Relaxed surfaces of ZnTa2O6 (P42/mnm)

Miller indices refer to the conventional cell with roughly a = 4.7 Å, c = 9.2 Å. A slab's termination, or an adsorbate's site, needn't be the most stable one. Unless it was free, the lattice is the bulk crystal's, which may come from another functional.

A (103) slab (48 O, 16 Ta and 8 Zn atoms), relaxed in r2SCAN:
72
Lattice="4.7386 0 0 0 16.9277 0 0 0 24.2987" pbc="T T F"
O 2.934 3.075 6.89
O 4.174 11.539 6.89
O 2.517 6.459 7.138
O 4.591 14.923 7.138
O 3.338 0.366 7.511
Zn 2.322 4.717 7.52
O 3.77 8.83 7.511
Zn 0.047 13.181 7.52
Ta 2.599 1.89 8.242
Ta 4.509 10.354 8.242
O 0.894 1.094 8.371
Ta 2.334 7.796 8.385
O 1.475 9.558 8.371
Ta 0.036 16.26 8.385
O 1.55 3.714 9.058
O 0.82 12.178 9.058
O 0.799 6.959 9.176
O 1.571 15.423 9.176
O 3.361 2.171 10.022
O 3.747 10.634 10.022
O 3.222 7.827 10.061
O 3.886 16.291 10.061
O 3.636 5.096 10.201
O 3.472 13.56 10.201
Ta 2.306 3.746 10.791
Ta 4.674 6.54 10.84
Ta 0.064 12.21 10.791
Ta 2.434 15.004 10.84
Zn 4.709 0.93 11.076
Zn 2.399 9.394 11.076
O 1.331 5.358 11.487
O 1.038 13.822 11.487
O 0.982 2.664 11.708
O 0.895 8.214 11.673
O 1.388 11.128 11.708
O 1.474 16.678 11.673
O 3.351 3.841 12.591
O 3.844 6.755 12.626
O 3.757 12.305 12.591
O 3.264 15.219 12.626
O 3.7 1.147 12.812
O 3.408 9.61 12.812
Zn 2.34 5.575 13.223
Zn 0.029 14.038 13.223
Ta 4.675 2.759 13.508
Ta 0.065 8.429 13.459
Ta 2.433 11.223 13.508
Ta 2.305 16.893 13.459
O 1.266 1.409 14.098
O 1.103 9.873 14.098
O 1.517 7.142 14.238
O 0.852 15.606 14.238
O 0.992 4.334 14.277
O 1.377 12.798 14.277
O 3.94 8.01 15.123
O 3.168 16.473 15.123
O 3.919 2.791 15.241
O 3.189 11.255 15.241
O 3.263 5.411 15.927
Ta 2.405 7.172 15.914
O 3.845 13.874 15.927
Ta 4.703 15.636 15.914
Ta 0.23 4.614 16.057
Ta 2.139 13.078 16.057
Zn 4.691 1.788 16.779
O 0.968 6.139 16.788
Zn 2.417 10.252 16.779
O 1.401 14.602 16.788
O 0.148 0.046 17.161
O 2.222 8.51 17.161
O 0.564 3.43 17.409
O 1.805 11.893 17.409
